Relaxed structures from a DFT study of aniline adsorbed on bare CoSi2(111), ending in a Si-Co-Si trilayer

They can include metastable forms and reference structures, such as a clean host or a free molecule. Learned potentials proposed many of the starting structures, and made any amorphous part.

A slab (C6Co27H7NSi54), relaxed in r2SCAN+rVV10 with the first 27 atoms held:
95
Lattice="11.2586 0 0 -5.6293 9.7502 0 0 0 29" pbc="T T F"
Si 0 0 5
Si 3.753 0 5
Si 7.506 0 5
Si -1.876 3.25 5
Si 1.876 3.25 5
Si 5.629 3.25 5
Si -3.753 6.5 5
Si 0 6.5 5
Si 3.753 6.5 5
Co 0 2.167 5.766
Co 3.753 2.167 5.766
Co 7.506 2.167 5.766
Co -1.876 5.417 5.766
Co 1.876 5.417 5.766
Co 5.629 5.417 5.766
Co -3.753 8.667 5.766
Co 0 8.667 5.766
Co 3.753 8.667 5.766
Si 1.876 1.083 6.532
Si 5.629 1.083 6.532
Si 9.382 1.083 6.532
Si 0 4.333 6.532
Si 3.753 4.333 6.532
Si 7.506 4.333 6.532
Si -1.876 7.583 6.532
Si 1.876 7.583 6.532
Si 5.629 7.583 6.532
Si 0.003 2.166 8.029
Si 3.743 2.177 8.044
Si 7.524 2.177 8.044
Si -1.872 5.4 8.04
Si 1.879 5.401 8.04
Si 5.635 5.415 8.039
Si -3.764 8.665 8.042
Si 0.004 8.66 8.048
Si 3.771 8.666 8.043
Co 1.864 1.088 8.834
Co 5.634 1.09 8.838
Co 9.402 1.087 8.836
Co 0.004 4.314 8.838
Co -1.88 7.574 8.844
Co 1.889 7.574 8.846
Co 3.757 4.336 8.853
Co 7.512 4.336 8.854
Co 5.634 7.576 8.86
Si 3.748 0.001 9.548
Si 7.518 0.001 9.553
Si -1.872 3.247 9.647
Si 1.882 3.248 9.645
Si 5.634 3.26 9.635
Si 0.004 6.486 9.575
Si -5.625 9.743 9.647
Si 3.766 6.492 9.655
Si 7.502 6.492 9.656
Si 1.863 1.086 11.123
Si 5.64 1.101 11.146
Si 9.414 1.086 11.126
Si 0.009 4.298 11.128
Si 3.76 4.333 11.146
Si 7.519 4.333 11.146
Si -1.882 7.556 11.149
Si 1.902 7.556 11.15
Si 5.639 7.573 11.154
Co 0.008 6.474 11.845
Co -1.875 9.746 11.814
Co 1.891 9.746 11.82
Co 1.881 3.237 11.949
Co 5.638 3.249 11.939
Co 0.008 0 11.952
Co -1.865 3.237 11.952
Co -3.743 6.493 11.969
Co 3.761 6.492 11.968
Si 3.756 2.153 12.536
Si 7.515 2.153 12.54
Si 0.006 8.665 12.474
Si 0.006 2.162 12.622
Si -1.857 5.405 12.58
Si 1.868 5.405 12.578
Si 5.635 5.409 12.613
Si -3.74 8.674 12.558
Si 3.752 8.672 12.56
N -0.005 8.505 14.459
H -0.83 7.938 14.662
H 0.811 7.93 14.671
C -0.003 9.738 15.228
H 3.482 0.117 15.272
H 7.771 0.103 15.275
C 4.418 0.587 15.553
C 6.838 0.579 15.555
C 4.428 1.805 16.223
C 6.834 1.797 16.225
H 3.488 2.282 16.468
H 7.777 2.269 16.473
C 5.633 2.412 16.554
H 5.637 3.368 17.061

A slab (C6Co27H7NSi54), relaxed in r2SCAN+rVV10 with the first 27 atoms held:
95
Lattice="11.2586 0 0 -5.6293 9.7502 0 0 0 29" pbc="T T F"
Si 0 0 5
Si 3.753 0 5
Si 7.506 0 5
Si -1.876 3.25 5
Si 1.876 3.25 5
Si 5.629 3.25 5
Si -3.753 6.5 5
Si 0 6.5 5
Si 3.753 6.5 5
Co 0 2.167 5.766
Co 3.753 2.167 5.766
Co 7.506 2.167 5.766
Co -1.876 5.417 5.766
Co 1.876 5.417 5.766
Co 5.629 5.417 5.766
Co -3.753 8.667 5.766
Co 0 8.667 5.766
Co 3.753 8.667 5.766
Si 1.876 1.083 6.532
Si 5.629 1.083 6.532
Si 9.382 1.083 6.532
Si 0 4.333 6.532
Si 3.753 4.333 6.532
Si 7.506 4.333 6.532
Si -1.876 7.583 6.532
Si 1.876 7.583 6.532
Si 5.629 7.583 6.532
Si 3.76 2.147 8.044
Si -0.001 2.151 8.042
Si 7.512 2.163 8.04
Si -1.883 5.422 8.04
Si 1.877 5.415 8.048
Si 5.651 5.42 8.045
Si -3.748 8.665 8.029
Si -0.008 8.672 8.04
Si 3.766 8.677 8.042
Co 1.88 1.064 8.836
Co -0.005 4.327 8.843
Co 3.766 4.325 8.841
Co -1.887 7.59 8.836
Co 1.879 7.591 8.843
Co 5.649 7.591 8.836
Co 5.638 1.078 8.853
Co 9.384 1.083 8.86
Co 7.516 4.329 8.854
Si 3.764 6.504 9.548
Si 0.003 0 9.648
Si 1.879 3.238 9.559
Si 5.646 3.241 9.636
Si -3.747 6.496 9.645
Si -0.005 6.503 9.57
Si -1.871 9.749 9.646
Si 7.511 0.007 9.654
Si 9.38 3.243 9.656
Si 1.882 1.056 11.126
Si 5.642 1.073 11.147
Si -0.014 4.323 11.148
Si 3.783 4.315 11.148
Si 7.524 4.328 11.147
Si -1.892 7.594 11.126
Si 1.876 7.601 11.148
Si 5.66 7.596 11.126
Si 9.39 1.081 11.153
Co 1.883 3.24 11.827
Co -0.01 6.505 11.838
Co 3.767 6.502 11.813
Co 5.643 3.244 11.94
Co -3.748 6.503 11.948
Co -1.868 3.247 11.969
Co -5.616 9.745 11.954
Co -1.876 9.747 11.95
Co 1.882 9.746 11.966
Si 3.749 2.167 12.543
Si 1.886 5.414 12.474
Si 5.629 5.421 12.536
Si 0.02 2.165 12.567
Si 7.509 2.165 12.613
Si -1.869 5.43 12.576
Si -3.747 8.665 12.622
Si -0.008 8.655 12.575
Si 3.765 8.655 12.554
N 1.746 5.515 14.457
H 1.605 6.508 14.649
H 0.867 5.043 14.675
C 2.848 4.974 15.234
H 2.006 2.998 15.296
H 3.908 6.843 15.266
C 2.844 3.628 15.571
C 3.917 5.798 15.556
C 3.938 3.101 16.249
C 5.003 5.259 16.235
H 3.947 2.049 16.504
H 5.845 5.896 16.479
C 5.017 3.912 16.575
H 5.873 3.492 17.089

A slab (C6Co27H7NSi54), relaxed in r2SCAN+rVV10 with the first 27 atoms held:
95
Lattice="11.2586 0 0 -5.6293 9.7502 0 0 0 29" pbc="T T F"
Si 0 0 5
Si 3.753 0 5
Si 7.506 0 5
Si -1.876 3.25 5
Si 1.876 3.25 5
Si 5.629 3.25 5
Si -3.753 6.5 5
Si 0 6.5 5
Si 3.753 6.5 5
Co 0 2.167 5.766
Co 3.753 2.167 5.766
Co 7.506 2.167 5.766
Co -1.876 5.417 5.766
Co 1.876 5.417 5.766
Co 5.629 5.417 5.766
Co -3.753 8.667 5.766
Co 0 8.667 5.766
Co 3.753 8.667 5.766
Si 1.876 1.083 6.532
Si 5.629 1.083 6.532
Si 9.382 1.083 6.532
Si 0 4.333 6.532
Si 3.753 4.333 6.532
Si 7.506 4.333 6.532
Si -1.876 7.583 6.532
Si 1.876 7.583 6.532
Si 5.629 7.583 6.532
Si 0.005 2.166 8.029
Si 3.744 2.172 8.04
Si 7.519 2.177 8.042
Si -1.877 5.401 8.042
Si 1.884 5.397 8.044
Si 5.636 5.414 8.04
Si -3.76 8.672 8.04
Si 0.001 8.665 8.048
Si 3.775 8.67 8.045
Co 1.866 1.09 8.836
Co 5.632 1.091 8.843
Co 9.402 1.091 8.836
Co 0.003 4.315 8.836
Co -1.881 7.577 8.843
Co 1.889 7.576 8.841
Co 3.762 4.328 8.853
Co 7.508 4.333 8.86
Co 5.64 7.579 8.854
Si 7.517 0.004 9.546
Si 3.748 0.003 9.571
Si 1.882 3.249 9.646
Si -1.873 3.25 9.648
Si 0.002 6.489 9.559
Si 3.77 6.491 9.636
Si -5.623 9.747 9.645
Si 5.635 3.258 9.654
Si 7.504 6.493 9.656
Si 1.861 1.095 11.126
Si 5.629 1.102 11.148
Si 9.414 1.097 11.126
Si 0.006 4.307 11.126
Si 3.766 4.324 11.147
Si -1.89 7.574 11.148
Si 1.907 7.565 11.148
Si 5.648 7.579 11.147
Si 7.514 4.332 11.154
Co 3.744 0.006 11.839
Co 7.521 0.002 11.811
Co 0.007 6.491 11.828
Co 0.005 0.004 11.948
Co 3.766 6.495 11.939
Co -1.862 3.245 11.954
Co 1.877 3.248 11.95
Co 5.636 3.246 11.966
Co -3.744 6.497 11.969
Si 1.873 5.417 12.542
Si 0.01 8.665 12.474
Si 3.754 8.672 12.534
Si 0.006 2.165 12.622
Si 3.745 2.155 12.576
Si 7.518 2.156 12.554
Si -1.856 5.416 12.567
Si 5.633 5.416 12.613
Si -3.745 8.68 12.576
N -0.12 8.774 14.457
H 5.376 0.018 14.646
H -1 8.308 14.682
C 0.983 8.229 15.231
H 7.679 0.343 15.262
H 0.134 6.256 15.291
C 0.976 6.882 15.565
C 2.056 9.048 15.55
C 2.07 6.35 16.238
C 3.143 8.504 16.225
H 2.076 5.297 16.49
H 3.987 9.137 16.467
C 3.153 7.156 16.562
H 4.009 6.732 17.072

A slab (C6Co27H7NSi54), relaxed in r2SCAN+rVV10 with the first 27 atoms held:
95
Lattice="11.2586 0 0 -5.6293 9.7502 0 0 0 29" pbc="T T F"
Si 0 0 5
Si 3.753 0 5
Si 7.506 0 5
Si -1.876 3.25 5
Si 1.876 3.25 5
Si 5.629 3.25 5
Si -3.753 6.5 5
Si 0 6.5 5
Si 3.753 6.5 5
Co 0 2.167 5.766
Co 3.753 2.167 5.766
Co 7.506 2.167 5.766
Co -1.876 5.417 5.766
Co 1.876 5.417 5.766
Co 5.629 5.417 5.766
Co -3.753 8.667 5.766
Co 0 8.667 5.766
Co 3.753 8.667 5.766
Si 1.876 1.083 6.532
Si 5.629 1.083 6.532
Si 9.382 1.083 6.532
Si 0 4.333 6.532
Si 3.753 4.333 6.532
Si 7.506 4.333 6.532
Si -1.876 7.583 6.532
Si 1.876 7.583 6.532
Si 5.629 7.583 6.532
Si -0.008 2.18 8.045
Si 3.776 2.171 8.043
Si 7.504 2.167 8.028
Si -1.873 5.407 8.04
Si 1.879 5.416 8.039
Si 5.637 5.394 8.043
Si 0.01 8.669 8.04
Si 3.737 8.667 8.045
Si -3.744 8.662 8.051
Co 1.886 1.091 8.838
Co 5.649 1.083 8.842
Co 9.367 1.092 8.834
Co 3.761 4.329 8.842
Co 7.516 4.316 8.842
Co 5.627 7.571 8.837
Co 0.001 4.34 8.852
Co -1.869 7.579 8.855
Co 1.871 7.58 8.852
Si 11.254 0.002 9.526
Si 3.767 0.002 9.585
Si 5.638 3.245 9.644
Si 1.881 3.259 9.627
Si 3.747 6.492 9.628
Si 7.511 6.486 9.586
Si -1.869 3.249 9.655
Si 0.009 6.495 9.657
Si 1.881 9.744 9.655
Si 1.905 1.092 11.147
Si 5.661 1.081 11.133
Si 9.375 1.088 11.123
Si 0.009 4.337 11.142
Si 3.765 4.327 11.131
Si 7.524 4.307 11.133
Si 1.879 7.575 11.143
Si 5.636 7.555 11.147
Si -1.854 7.57 11.164
Co -5.616 9.743 11.786
Co 1.887 3.249 11.923
Co 5.649 3.239 11.942
Co -3.739 6.484 11.866
Co 3.759 6.492 11.925
Co -1.855 9.746 11.865
Co 7.523 0 11.968
Co -1.867 3.235 11.967
Co 0.008 6.496 11.968
Si 0.013 2.149 12.516
Si 3.775 8.665 12.517
Si 3.766 2.171 12.551
Si 7.512 2.163 12.623
Si -1.872 5.405 12.586
Si 1.892 5.409 12.599
Si 5.633 5.404 12.552
Si -3.759 8.67 12.553
Si 0.012 8.669 12.586
H -2.777 8.088 14.872
C -3.713 8.639 14.89
H 2.882 0.816 15.08
H 6.328 6.861 15.084
C 1.942 0.283 15.158
C 6.339 7.941 15.161
C 0.788 0.97 15.435
C 5.179 8.618 15.439
C 10.812 0.282 15.513
H 8.793 0.488 15.475
H 9.651 1.946 15.471
H 0.809 2.043 15.585
H 4.251 8.081 15.593
N 9.657 0.962 15.694

A slab (C6Co27H7NSi54), relaxed in rev-vdW-DF2 with the first 27 atoms held:
95
Lattice="11.3464 0 0 -5.6732 9.8263 0 0 0 29.2262" pbc="T T F"
Si 0 0 5.039
Si 3.782 0 5.039
Si 7.564 0 5.039
Si -1.891 3.275 5.039
Si 1.891 3.275 5.039
Si 5.673 3.275 5.039
Si -3.782 6.551 5.039
Si 0 6.551 5.039
Si 3.782 6.551 5.039
Co 0 2.184 5.811
Co 3.782 2.184 5.811
Co 7.565 2.184 5.811
Co -1.891 5.459 5.811
Co 1.891 5.459 5.811
Co 5.673 5.459 5.811
Co -3.782 8.735 5.811
Co 0 8.735 5.811
Co 3.782 8.735 5.811
Si 1.891 1.091 6.583
Si 5.673 1.091 6.583
Si 9.455 1.091 6.583
Si 0 4.367 6.583
Si 3.782 4.367 6.583
Si 7.564 4.367 6.583
Si -1.891 7.642 6.583
Si 1.891 7.642 6.583
Si 5.673 7.642 6.583
Si 0.005 2.183 8.089
Si 3.771 2.193 8.105
Si 7.583 2.195 8.106
Si -1.885 5.442 8.102
Si 1.894 5.441 8.102
Si 5.678 5.457 8.102
Si -3.793 8.736 8.104
Si 0.002 8.729 8.114
Si 3.802 8.735 8.105
Co 1.879 1.097 8.906
Co 5.677 1.102 8.908
Co 9.479 1.098 8.908
Co 0.006 4.345 8.91
Co 3.786 4.369 8.926
Co 7.572 4.37 8.927
Co -1.896 7.633 8.914
Co 1.905 7.632 8.915
Co 5.679 7.636 8.933
Si 3.778 0.001 9.644
Si 7.577 0.002 9.632
Si -1.886 3.273 9.735
Si 1.898 3.272 9.736
Si 5.679 3.288 9.724
Si 0.004 6.537 9.655
Si 3.798 6.542 9.74
Si 7.561 6.543 9.743
Si -5.666 9.82 9.736
Si 1.883 1.093 11.217
Si 5.683 1.116 11.232
Si 9.49 1.096 11.219
Si 0.011 4.332 11.221
Si 3.79 4.366 11.241
Si 7.579 4.369 11.241
Si -1.9 7.618 11.237
Si 1.919 7.616 11.238
Si 5.685 7.634 11.249
Co 0.008 6.527 11.94
Co -1.885 9.823 11.929
Co 1.906 9.824 11.913
Co 5.683 3.278 12.046
Co 0.011 0.001 12.057
Co -1.878 3.264 12.057
Co 1.898 3.263 12.057
Co -3.774 6.545 12.074
Co 3.791 6.544 12.069
Si 0.01 8.733 12.588
Si 3.79 2.169 12.682
Si 7.571 2.17 12.676
Si -1.872 5.451 12.713
Si 1.883 5.45 12.711
Si -3.765 8.743 12.703
Si 3.782 8.741 12.689
Si 0.007 2.18 12.755
Si 5.68 5.453 12.753
N 0.037 8.558 14.611
H 0.831 7.928 14.795
H -0.822 8.033 14.831
H 3.663 0.24 15.447
C 0.132 9.789 15.379
H 2.293 9.761 15.4
C 7.063 0.478 15.689
C 4.64 0.65 15.714
C 7.151 1.7 16.357
C 4.741 1.873 16.38
H 8.133 2.11 16.593
H 3.832 2.42 16.634
C 5.993 2.4 16.697
H 6.067 3.363 17.203

A slab (C6Co27H7NSi54), relaxed in vdW-DF2 with the first 27 atoms held:
95
Lattice="11.6053 0 0 -5.8027 10.0505 0 0 0 29.8932" pbc="T T F"
Si 0 0 5.154
Si 3.869 0 5.154
Si 7.737 0 5.154
Si -1.934 3.35 5.154
Si 1.934 3.35 5.154
Si 5.802 3.35 5.154
Si -3.869 6.7 5.154
Si 0 6.7 5.154
Si 3.869 6.7 5.154
Co 0 2.234 5.944
Co 3.869 2.234 5.944
Co 7.737 2.234 5.944
Co -1.934 5.584 5.944
Co 1.934 5.584 5.944
Co 5.802 5.584 5.944
Co -3.869 8.934 5.944
Co 0 8.934 5.944
Co 3.869 8.934 5.944
Si 1.934 1.116 6.733
Si 5.802 1.116 6.733
Si 9.671 1.116 6.733
Si 0 4.466 6.733
Si 3.869 4.466 6.733
Si 7.737 4.466 6.733
Si -1.934 7.817 6.733
Si 1.934 7.817 6.733
Si 5.802 7.817 6.733
Si 0.002 2.227 8.265
Si 3.856 2.24 8.286
Si 7.76 2.239 8.285
Si -1.926 5.563 8.284
Si 1.935 5.565 8.284
Si 5.808 5.58 8.284
Si -3.88 8.939 8.285
Si 0.006 8.933 8.302
Si 3.888 8.939 8.284
Co 1.92 1.123 9.115
Co 5.809 1.13 9.114
Co 9.693 1.121 9.116
Co 0.005 4.439 9.118
Co 3.87 4.467 9.136
Co 7.746 4.465 9.135
Co -1.941 7.808 9.117
Co 1.951 7.81 9.119
Co 5.807 7.813 9.139
Si 3.866 0.002 9.867
Si 7.748 0.002 9.886
Si 0.005 6.687 9.868
Si -1.929 3.342 9.977
Si 1.94 3.345 9.975
Si 5.808 3.363 9.964
Si 3.883 6.692 9.976
Si 7.731 6.691 9.972
Si -5.799 10.047 9.976
Si 1.929 1.115 11.486
Si 9.695 1.114 11.488
Si 5.817 1.153 11.497
Si 0.01 4.425 11.49
Si 3.876 4.465 11.51
Si 7.752 4.462 11.508
Si -1.947 7.788 11.504
Si 1.972 7.793 11.505
Si 5.814 7.809 11.514
Co 0.011 6.676 12.199
Co -1.92 10.044 12.202
Co 1.938 10.045 12.226
Co -1.923 3.334 12.342
Co 1.941 3.334 12.339
Co 5.812 3.36 12.331
Co -3.862 6.691 12.342
Co 3.882 6.695 12.347
Co -5.795 10.05 12.34
Si 0.004 8.923 12.894
Si 3.878 2.22 13.008
Si 7.737 2.22 13.016
Si -1.918 5.577 13.023
Si 1.93 5.578 13.022
Si -3.856 8.938 13.013
Si 3.86 8.941 13.031
Si 0.005 2.229 13.074
Si 5.807 5.582 13.076
N -0.006 8.674 15.066
H -0.722 7.962 15.221
H 0.9 8.243 15.259
H -2.373 9.597 15.928
C -0.231 9.862 15.884
H 7.663 0.341 15.952
C 4.263 0.174 16.224
C 6.656 0.624 16.234
C 4.042 1.359 16.931
C 6.422 1.81 16.938
H 3.03 1.642 17.19
H 7.258 2.445 17.203
C 5.118 2.181 17.285
H 4.939 3.104 17.821
